Relaxed structures from a DFT study of Sb substituting for Si at the Σ5 (310)[001] symmetric tilt grain boundary in fluorite CoSi2

They can include metastable forms and reference structures, such as a clean host or a free molecule. Learned potentials proposed many of the starting structures, and made any amorphous part.

A slab (58 Co, 1 Sb and 115 Si atoms, net moment 1.7 μB), relaxed in r2SCAN with the first 30 atoms held:
174
Lattice="10.6311 0 0 0 8.4046 0 0 0 37.41" pbc="T T F"
Co 8.067 4.074 16.045
Si 1.344 8.139 16.164
Si 9.346 8.125 16.172
Si 1.404 2.187 16.713
Si 9.239 2.201 16.705
Co 5.44 6.574 16.734
Si 6.723 2.365 16.77
Si 3.931 2.54 16.78
Co 0.066 6.302 16.896
Co 10.599 3.744 17.556
Si 6.369 4.648 17.812
Co 4.032 4.795 17.834
Si 8.862 5.316 17.937
Co 2.718 0.79 18.036
Si 1.79 5.16 17.973
Si 3.649 7.077 18.015
Si 7.239 7.159 17.986
Co 8.003 0.861 18.071
Si 0.05 6.97 18.975
Si 9.291 2.719 19.149
Si 6.713 2.516 19.182
Si 1.285 2.681 19.154
Si 3.923 2.696 19.159
Co 5.461 6.512 19.225
Co 7.825 4.416 19.842
Si 6.624 0.042 19.986
Si 4.031 0.055 19.976
Si 9.226 0.244 19.969
Si 1.411 0.268 19.961
Co 2.617 4.339 19.97
Sb 6.622 5.856 6.329
Si 0.019 1.536 6.469
Co 5.288 1.517 6.818
Si 1.367 5.686 6.875
Si 3.991 5.803 6.892
Co 2.704 4.083 7.55
Co 7.966 4.088 7.615
Si 3.968 8.223 7.573
Si 1.369 8.269 7.574
Si 6.612 8.282 7.597
Si 9.277 8.292 7.622
Co 10.614 6.596 8.3
Si 1.343 2.425 8.426
Si 4.003 2.414 8.427
Si 6.649 2.445 8.403
Si 9.327 2.414 8.411
Co 5.351 6.586 8.529
Co 2.652 0.698 9.239
Co 7.979 0.731 9.243
Si 1.341 4.899 9.249
Si 9.309 4.93 9.231
Si 3.99 4.891 9.278
Si 6.673 4.896 9.275
Si 1.3 7.412 10.048
Co 0.014 3.239 10.099
Co 5.327 3.236 10.118
Si 4.002 7.445 10.12
Si 9.313 7.421 10.072
Si 6.661 7.473 10.142
Si 1.337 1.542 10.919
Si 3.989 1.551 10.928
Si 6.647 1.556 10.944
Si 9.305 1.565 10.93
Co 2.651 5.768 10.929
Co 7.984 5.768 10.941
Si 9.29 4.061 11.749
Co 0.007 8.26 11.741
Si 1.343 4.066 11.771
Si 3.984 4.08 11.793
Si 6.646 4.088 11.793
Co 5.313 8.287 11.816
Co 2.659 2.376 12.607
Co 7.968 2.392 12.628
Si 1.339 6.598 12.631
Si 9.306 6.603 12.63
Si 3.976 6.594 12.658
Si 6.658 6.604 12.654
Si 1.342 0.679 13.426
Si 9.316 0.705 13.41
Co 10.612 4.894 13.421
Si 3.997 0.732 13.495
Si 6.635 0.733 13.485
Co 5.308 4.907 13.508
Si 1.275 3.168 14.248
Si 9.324 3.188 14.281
Si 3.927 3.257 14.291
Si 6.683 3.26 14.307
Co 8.018 7.486 14.347
Co 2.664 7.459 14.37
Si 6.721 5.727 15.084
Si 9.32 5.746 15.109
Si 1.321 5.761 15.054
Co 10.627 1.39 15.154
Co 5.309 1.636 15.227
Si 3.954 5.676 15.238
Si 6.651 8.328 15.947
Co 2.46 4.045 15.957
Si 4.022 8.328 15.98
Co 5.304 1.787 20.725
Co 10.595 1.866 20.807
Si 1.344 6.004 20.831
Si 9.252 6.011 20.798
Si 3.96 5.981 20.88
Si 6.672 6.018 21.013
Si 9.229 3.546 21.624
Co 2.646 7.728 21.644
Si 1.321 3.53 21.663
Si 3.978 3.489 21.664
Si 6.601 3.498 21.658
Co 7.99 7.737 21.682
Si 1.309 1.005 22.491
Si 3.985 0.997 22.503
Si 6.614 0.993 22.511
Si 9.291 1.024 22.507
Co 10.588 5.203 22.468
Co 5.29 5.163 22.565
Co 2.65 2.677 23.327
Co 7.937 2.69 23.322
Si 1.319 6.87 23.339
Si 3.961 6.873 23.354
Si 6.624 6.886 23.379
Si 9.28 6.877 23.367
Co 5.294 0.154 24.202
Co 10.616 0.159 24.159
Si 3.959 4.335 24.22
Si 6.621 4.341 24.232
Si 1.303 4.363 24.171
Si 9.281 4.356 24.179
Si 1.31 1.843 24.989
Si 9.273 1.843 25.01
Si 3.982 1.857 25.026
Si 6.615 1.854 25.036
Co 7.934 6.031 25.048
Co 2.648 6.024 25.054
Si 1.357 7.762 25.808
Si 9.239 7.757 25.817
Co 5.295 3.547 25.936
Co 10.622 3.508 25.879
Si 3.973 7.72 25.891
Si 6.587 7.698 25.916
Co 2.644 1.032 26.689
Co 7.926 0.999 26.707
Si 1.308 5.204 26.722
Si 9.295 5.204 26.677
Si 3.903 5.182 26.776
Si 6.67 5.193 26.771
Co 10.626 6.971 27.404
Si 9.303 2.639 27.535
Si 1.286 2.66 27.562
Si 3.955 2.694 27.563
Si 6.65 2.716 27.611
Co 5.243 6.834 27.667
Si 1.266 0.21 28.345
Si 6.637 0.119 28.397
Si 3.932 0.201 28.386
Si 9.239 0.172 28.419
Co 8.12 4.363 28.45
Co 2.524 4.349 28.565
Si 9.394 6.151 29.03
Si 1.229 6.142 29.167
Co 5.305 1.801 29.269
Co 10.578 1.845 29.299
Si 6.541 5.894 29.252
Si 3.791 6.161 29.254
Si 4.199 3.628 29.944
Co 10.58 4.327 30.05
Co 2.517 7.827 30.049
Si 8.759 2.901 30.141
Co 7.922 7.539 30.075
Si 1.771 2.871 30.151
Co 6.56 3.639 30.225
Si 6.989 1.156 30.644
Si 3.637 1.24 30.692
Si 8.254 5.231 30.915

A slab (58 Co, 1 Sb and 115 Si atoms, net moment 0.1 μB), relaxed in r2SCAN with the first 30 atoms held:
174
Lattice="10.6311 0 0 0 8.4046 0 0 0 37.41" pbc="T T F"
Co 8.067 4.074 16.045
Si 1.344 8.139 16.164
Si 9.346 8.125 16.172
Si 1.404 2.187 16.713
Si 9.239 2.201 16.705
Co 5.44 6.574 16.734
Si 6.723 2.365 16.77
Si 3.931 2.54 16.78
Co 0.066 6.302 16.896
Co 10.599 3.744 17.556
Si 6.369 4.648 17.812
Co 4.032 4.795 17.834
Si 8.862 5.316 17.937
Co 2.718 0.79 18.036
Si 1.79 5.16 17.973
Si 3.649 7.077 18.015
Si 7.239 7.159 17.986
Co 8.003 0.861 18.071
Si 0.05 6.97 18.975
Si 9.291 2.719 19.149
Si 6.713 2.516 19.182
Si 1.285 2.681 19.154
Si 3.923 2.696 19.159
Co 5.461 6.512 19.225
Co 7.825 4.416 19.842
Si 6.624 0.042 19.986
Si 4.031 0.055 19.976
Si 9.226 0.244 19.969
Si 1.411 0.268 19.961
Co 2.617 4.339 19.97
Si 10.623 1.451 6.503
Co 5.287 1.533 6.808
Si 9.371 5.75 6.824
Si 1.227 5.724 6.862
Si 3.936 5.68 6.882
Co 2.613 4.083 7.545
Co 7.977 4.099 7.561
Si 1.393 8.197 7.587
Si 9.219 8.179 7.566
Si 3.965 8.306 7.597
Si 6.633 8.349 7.655
Co 5.323 6.604 8.299
Si 1.301 2.383 8.418
Si 3.968 2.435 8.4
Si 6.642 2.421 8.401
Si 9.284 2.43 8.398
Co -0.001 6.637 8.54
Si 3.979 4.898 9.248
Si 6.645 4.932 9.205
Si 9.268 4.924 9.246
Co 2.662 0.712 9.265
Co 7.988 0.727 9.275
Si 1.341 4.91 9.271
Co 5.308 3.253 10.104
Co 10.616 3.251 10.077
Si 4.024 7.426 10.056
Si 6.633 7.428 10.064
Si 1.349 7.46 10.143
Si 9.289 7.467 10.154
Si 1.318 1.562 10.93
Si 3.994 1.557 10.922
Si 6.642 1.575 10.928
Si 9.314 1.562 10.945
Co 2.695 5.77 10.935
Co 7.941 5.765 10.936
Si 1.345 4.071 11.759
Si 3.99 4.077 11.795
Si 6.628 4.087 11.775
Si 9.278 4.071 11.752
Co 0.015 8.284 11.821
Co 5.321 8.269 11.762
Co 2.665 2.381 12.606
Co 7.961 2.402 12.62
Si 1.354 6.593 12.634
Si 9.294 6.599 12.62
Si 3.992 6.599 12.668
Si 6.652 6.604 12.656
Si 9.287 0.722 13.433
Co 10.615 4.896 13.412
Si 1.37 0.692 13.461
Si 4.014 0.725 13.472
Si 6.625 0.729 13.463
Co 5.31 4.905 13.507
Si 1.278 3.176 14.248
Si 9.322 3.198 14.279
Si 3.928 3.255 14.291
Si 6.683 3.259 14.304
Co 8.012 7.484 14.347
Co 2.679 7.458 14.373
Si 6.72 5.722 15.085
Si 9.321 5.747 15.105
Si 1.323 5.762 15.054
Co 10.624 1.396 15.156
Co 5.31 1.634 15.222
Si 3.959 5.67 15.24
Si 6.65 8.33 15.946
Co 2.46 4.046 15.96
Si 4.025 8.332 15.982
Co 5.302 1.788 20.726
Co 10.597 1.864 20.808
Si 1.344 6.004 20.83
Si 9.25 6.013 20.796
Si 3.96 5.982 20.879
Si 6.673 6.021 21.014
Si 9.232 3.545 21.618
Co 2.645 7.73 21.641
Si 1.319 3.53 21.666
Si 3.974 3.488 21.671
Si 6.602 3.497 21.657
Co 7.992 7.737 21.685
Si 1.303 1 22.498
Si 3.979 1.002 22.503
Si 6.614 0.992 22.509
Si 9.301 1.016 22.513
Co 10.584 5.204 22.464
Co 5.293 5.166 22.563
Co 2.636 2.673 23.34
Co 7.947 2.684 23.313
Si 1.304 6.879 23.328
Si 3.965 6.879 23.343
Si 6.634 6.884 23.388
Si 9.283 6.88 23.374
Co 5.291 0.157 24.194
Co 10.614 0.155 24.178
Si 3.952 4.336 24.207
Si 1.291 4.367 24.176
Si 6.647 4.35 24.21
Si 9.281 4.358 24.177
Si 3.963 1.839 25.038
Si 6.637 1.833 25.028
Si 9.273 1.843 25.016
Si 1.285 1.853 25.001
Co 2.631 6.044 25.018
Co 7.961 6.031 25.068
Co 5.328 3.527 25.877
Co 10.594 3.53 25.887
Si 1.315 7.731 25.851
Si 3.951 7.733 25.876
Si 6.608 7.711 25.893
Si 9.277 7.744 25.866
Co 2.578 1.014 26.713
Co 7.954 0.994 26.72
Si 1.292 5.232 26.708
Si 3.96 5.196 26.671
Si 9.281 5.208 26.741
Si 6.666 5.175 26.758
Si 3.971 2.658 27.493
Si 9.27 2.67 27.541
Co 10.628 6.966 27.53
Si 1.253 2.667 27.57
Si 6.623 2.696 27.596
Co 5.273 6.853 27.592
Co 2.653 4.34 28.323
Si 3.883 0.15 28.379
Si 6.634 0.129 28.381
Si 9.218 0.202 28.509
Si 1.222 0.288 28.466
Co 8.055 4.348 28.504
Si 9.326 6.163 29.114
Co 5.244 1.767 29.161
Si 6.477 5.925 29.227
Si 3.839 6.072 29.163
Co 10.468 1.981 29.342
Si 1.198 5.912 29.283
Si 4.044 3.533 29.916
Si 1.48 3.413 29.977
Co 2.533 7.666 29.972
Co 7.81 7.544 30.114
Co 6.392 3.638 30.196
Si 8.566 2.849 30.258
Co 10.172 4.452 30.341
Si 6.747 1.099 30.707
Si 8.02 5.265 30.956
Sb 3.84 1.031 31.183

A slab (58 Co and 116 Si atoms, net moment 1 μB), relaxed in r2SCAN with the first 30 atoms held:
174
Lattice="10.6311 0 0 0 8.4046 0 0 0 37.41" pbc="T T F"
Co 8.067 4.074 16.045
Si 1.344 8.139 16.164
Si 9.346 8.125 16.172
Si 1.404 2.187 16.713
Si 9.239 2.201 16.705
Co 5.44 6.574 16.734
Si 6.723 2.365 16.77
Si 3.931 2.54 16.78
Co 0.066 6.302 16.896
Co 10.599 3.744 17.556
Si 6.369 4.648 17.812
Co 4.032 4.795 17.834
Si 8.862 5.316 17.937
Co 2.718 0.79 18.036
Si 1.79 5.16 17.973
Si 3.649 7.077 18.015
Si 7.239 7.159 17.986
Co 8.003 0.861 18.071
Si 0.05 6.97 18.975
Si 9.291 2.719 19.149
Si 6.713 2.516 19.182
Si 1.285 2.681 19.154
Si 3.923 2.696 19.159
Co 5.461 6.512 19.225
Co 7.825 4.416 19.842
Si 6.624 0.042 19.986
Si 4.031 0.055 19.976
Si 9.226 0.244 19.969
Si 1.411 0.268 19.961
Co 2.617 4.339 19.97
Si 10.623 1.451 6.503
Co 5.287 1.534 6.808
Si 9.371 5.75 6.824
Si 1.227 5.724 6.863
Si 3.935 5.681 6.882
Co 2.614 4.083 7.545
Co 7.977 4.1 7.561
Si 1.393 8.197 7.587
Si 9.219 8.178 7.566
Si 3.966 8.307 7.597
Si 6.633 8.349 7.655
Co 5.323 6.604 8.298
Si 1.3 2.383 8.418
Si 3.968 2.435 8.4
Si 6.642 2.421 8.401
Si 9.283 2.43 8.398
Co -0.001 6.637 8.54
Si 3.979 4.898 9.248
Si 6.645 4.932 9.205
Si 9.268 4.924 9.246
Co 2.662 0.712 9.265
Co 7.988 0.727 9.275
Si 1.341 4.91 9.271
Co 5.308 3.253 10.104
Co 10.616 3.251 10.077
Si 4.024 7.426 10.056
Si 6.633 7.428 10.064
Si 1.348 7.46 10.143
Si 9.289 7.467 10.154
Si 1.318 1.562 10.93
Si 3.994 1.557 10.922
Si 6.641 1.575 10.928
Si 9.314 1.562 10.945
Co 2.695 5.77 10.935
Co 7.941 5.765 10.936
Si 1.345 4.071 11.759
Si 3.99 4.077 11.795
Si 6.628 4.087 11.775
Si 9.277 4.071 11.752
Co 0.015 8.284 11.82
Co 5.321 8.269 11.762
Co 2.665 2.381 12.606
Co 7.961 2.401 12.62
Si 1.354 6.593 12.634
Si 9.294 6.599 12.62
Si 3.992 6.599 12.668
Si 6.652 6.604 12.656
Si 9.287 0.722 13.433
Co 10.615 4.896 13.412
Si 1.37 0.692 13.461
Si 4.014 0.725 13.472
Si 6.625 0.729 13.463
Co 5.31 4.905 13.507
Si 1.278 3.176 14.248
Si 9.322 3.198 14.279
Si 3.928 3.255 14.292
Si 6.683 3.259 14.304
Co 8.012 7.484 14.347
Co 2.678 7.458 14.372
Si 6.72 5.722 15.085
Si 9.321 5.747 15.105
Si 1.323 5.762 15.054
Co 10.624 1.396 15.156
Co 5.31 1.634 15.222
Si 3.959 5.67 15.24
Si 6.65 8.329 15.946
Co 2.46 4.046 15.96
Si 4.025 8.332 15.982
Co 5.303 1.788 20.726
Co 10.596 1.864 20.808
Si 1.343 6.004 20.832
Si 9.25 6.012 20.796
Si 3.962 5.981 20.881
Si 6.673 6.019 21.014
Si 9.231 3.545 21.621
Co 2.644 7.73 21.64
Si 1.319 3.53 21.665
Si 3.976 3.488 21.669
Si 6.604 3.495 21.659
Co 7.993 7.737 21.682
Si 1.302 1.001 22.5
Si 3.982 1 22.502
Si 6.616 0.992 22.508
Si 9.297 1.019 22.512
Co 10.583 5.203 22.466
Co 5.296 5.162 22.567
Co 2.641 2.674 23.333
Co 7.948 2.685 23.318
Si 1.301 6.881 23.329
Si 3.966 6.878 23.338
Si 6.634 6.882 23.383
Si 9.278 6.877 23.377
Co 5.298 0.153 24.192
Co 10.603 0.158 24.177
Si 3.962 4.329 24.215
Si 6.639 4.343 24.225
Si 1.292 4.363 24.173
Si 9.282 4.358 24.183
Si 3.972 1.841 25.026
Si 6.634 1.835 25.027
Si 9.267 1.844 25.03
Si 1.289 1.85 24.998
Co 2.635 6.04 25.012
Co 7.949 6.031 25.065
Si 1.32 7.732 25.839
Co 5.329 3.514 25.91
Co 10.603 3.523 25.893
Si 3.959 7.725 25.865
Si 6.604 7.71 25.902
Si 9.251 7.756 25.86
Co 2.608 1.01 26.683
Co 7.926 1.009 26.739
Si 1.296 5.231 26.702
Si 3.965 5.207 26.665
Si 9.276 5.199 26.729
Si 6.663 5.181 26.766
Si 3.965 2.659 27.512
Co 10.611 6.96 27.496
Si 1.295 2.674 27.566
Si 9.295 2.664 27.561
Co 5.259 6.858 27.614
Si 6.602 2.691 27.656
Co 2.672 4.382 28.324
Si 3.876 0.145 28.363
Si 6.603 0.139 28.394
Si 1.247 0.233 28.401
Si 9.225 0.201 28.491
Co 8.056 4.348 28.493
Si 9.333 6.165 29.098
Si 6.478 5.901 29.244
Si 1.218 5.957 29.235
Si 3.812 6.129 29.207
Co 5.161 1.744 29.307
Co 10.565 1.934 29.324
Si 4.11 3.626 29.896
Si 1.61 3.32 30.033
Co 2.497 7.727 30.042
Co 7.822 7.558 30.09
Si 8.666 2.856 30.189
Co 6.453 3.581 30.223
Co 10.275 4.436 30.285
Si 3.308 1.322 30.592
Si 6.887 1.163 30.657
Si 8.066 5.243 30.944

A slab (58 Co, 1 Sb and 115 Si atoms, net moment 2 μB), relaxed in r2SCAN with the first 30 atoms held:
174
Lattice="10.6311 0 0 0 8.4046 0 0 0 37.41" pbc="T T F"
Co 8.067 4.074 16.045
Si 1.344 8.139 16.164
Si 9.346 8.125 16.172
Si 1.404 2.187 16.713
Si 9.239 2.201 16.705
Co 5.44 6.574 16.734
Si 6.723 2.365 16.77
Si 3.931 2.54 16.78
Co 0.066 6.302 16.896
Co 10.599 3.744 17.556
Si 6.369 4.648 17.812
Co 4.032 4.795 17.834
Si 8.862 5.316 17.937
Co 2.718 0.79 18.036
Si 1.79 5.16 17.973
Si 3.649 7.077 18.015
Si 7.239 7.159 17.986
Co 8.003 0.861 18.071
Si 0.05 6.97 18.975
Si 9.291 2.719 19.149
Si 6.713 2.516 19.182
Si 1.285 2.681 19.154
Si 3.923 2.696 19.159
Co 5.461 6.512 19.225
Co 7.825 4.416 19.842
Si 6.624 0.042 19.986
Si 4.031 0.055 19.976
Si 9.226 0.244 19.969
Si 1.411 0.268 19.961
Co 2.617 4.339 19.97
Si 10.623 1.451 6.503
Co 5.287 1.533 6.809
Si 9.371 5.75 6.824
Si 1.227 5.724 6.862
Si 3.936 5.68 6.882
Co 2.613 4.083 7.545
Co 7.977 4.1 7.561
Si 1.392 8.197 7.587
Si 9.22 8.179 7.566
Si 3.965 8.306 7.597
Si 6.634 8.349 7.654
Co 5.323 6.604 8.299
Si 1.301 2.383 8.418
Si 3.968 2.435 8.399
Si 6.642 2.421 8.401
Si 9.284 2.43 8.398
Co -0.001 6.637 8.54
Si 3.979 4.898 9.248
Si 6.645 4.932 9.205
Si 9.268 4.924 9.246
Co 2.662 0.712 9.265
Co 7.988 0.727 9.275
Si 1.341 4.91 9.27
Co 5.308 3.253 10.104
Co 10.616 3.251 10.077
Si 4.024 7.426 10.056
Si 6.633 7.428 10.064
Si 1.349 7.46 10.143
Si 9.289 7.467 10.153
Si 1.318 1.562 10.93
Si 3.994 1.557 10.922
Si 6.642 1.575 10.928
Si 9.314 1.562 10.945
Co 2.695 5.77 10.935
Co 7.941 5.765 10.937
Si 1.345 4.071 11.759
Si 3.99 4.077 11.795
Si 6.628 4.087 11.775
Si 9.278 4.07 11.752
Co 0.015 8.284 11.82
Co 5.321 8.269 11.762
Co 2.665 2.381 12.606
Co 7.961 2.401 12.621
Si 1.354 6.593 12.634
Si 9.294 6.6 12.62
Si 3.992 6.599 12.668
Si 6.652 6.604 12.656
Si 9.287 0.722 13.434
Co 10.615 4.896 13.412
Si 1.37 0.692 13.461
Si 4.014 0.725 13.472
Si 6.625 0.729 13.463
Co 5.31 4.905 13.506
Si 1.278 3.176 14.248
Si 9.323 3.198 14.279
Si 3.928 3.255 14.291
Si 6.683 3.259 14.304
Co 8.011 7.484 14.347
Co 2.679 7.458 14.373
Si 6.72 5.722 15.085
Si 9.321 5.747 15.105
Si 1.323 5.762 15.054
Co 10.624 1.397 15.156
Co 5.31 1.635 15.222
Si 3.96 5.671 15.239
Si 6.65 8.329 15.945
Co 2.46 4.047 15.96
Si 4.025 8.332 15.982
Co 5.307 1.788 20.727
Co 10.594 1.863 20.809
Si 1.345 6.007 20.826
Si 9.251 6.01 20.789
Si 3.957 5.985 20.878
Si 6.679 6.022 21.007
Si 9.233 3.544 21.629
Si 1.312 3.533 21.653
Si 3.979 3.494 21.66
Si 6.61 3.495 21.667
Co 2.635 7.727 21.655
Co 7.999 7.739 21.678
Si 1.285 0.992 22.511
Si 3.979 1 22.492
Si 6.631 1 22.498
Si 9.301 1.019 22.522
Co 10.588 5.211 22.456
Co 5.298 5.172 22.56
Co 2.63 2.679 23.313
Co 7.959 2.68 23.345
Si 1.302 6.879 23.358
Si 3.947 6.866 23.357
Si 6.639 6.889 23.368
Si 9.301 6.893 23.36
Co 5.311 0.161 24.175
Co 10.587 0.167 24.222
Si 3.937 4.343 24.182
Si 1.276 4.359 24.165
Si 6.661 4.369 24.204
Si 9.294 4.369 24.186
Si 6.636 1.839 25.04
Si 1.286 1.863 24.977
Si 3.99 1.86 24.975
Co 7.99 6.073 25.038
Si 9.251 1.846 25.083
Co 2.606 5.998 25.077
Co 5.304 3.548 25.848
Si 3.938 7.723 25.8
Co 10.609 3.535 25.901
Si 1.301 7.722 25.864
Si 6.623 7.73 25.873
Si 9.277 7.758 25.924
Co 2.636 1.024 26.62
Si 6.646 5.238 26.662
Si 9.309 5.262 26.73
Si 3.86 5.092 26.761
Si 1.329 5.177 26.808
Co 7.868 1.058 26.877
Si 1.345 2.681 27.502
Si 4 2.65 27.486
Si 6.742 2.937 27.518
Co 5.183 6.768 27.455
Si 9.316 2.794 27.596
Co 0.049 6.885 27.594
Si 4.003 0.166 28.245
Si 1.395 0.242 28.335
Si 6.606 8.208 28.389
Co 7.988 4.578 28.459
Co 2.659 4.209 28.702
Sb 9.312 0.198 28.807
Co 5.567 1.683 28.879
Si 3.872 6.134 29.224
Co 0.225 2.022 29.336
Si 6.227 5.794 29.274
Si 1.411 6.13 29.28
Si 9.631 5.806 29.479
Si 4.46 3.416 29.891
Co 2.697 7.946 29.969
Si 9.144 3.345 30.067
Co 7.768 7.192 30.096
Si 2.193 2.484 30.284
Co 6.802 3.27 30.288
Co 0.627 4.252 30.311
Si 6.726 0.839 30.684
Si 4.277 0.987 30.691
Si 7.701 5.226 31.107
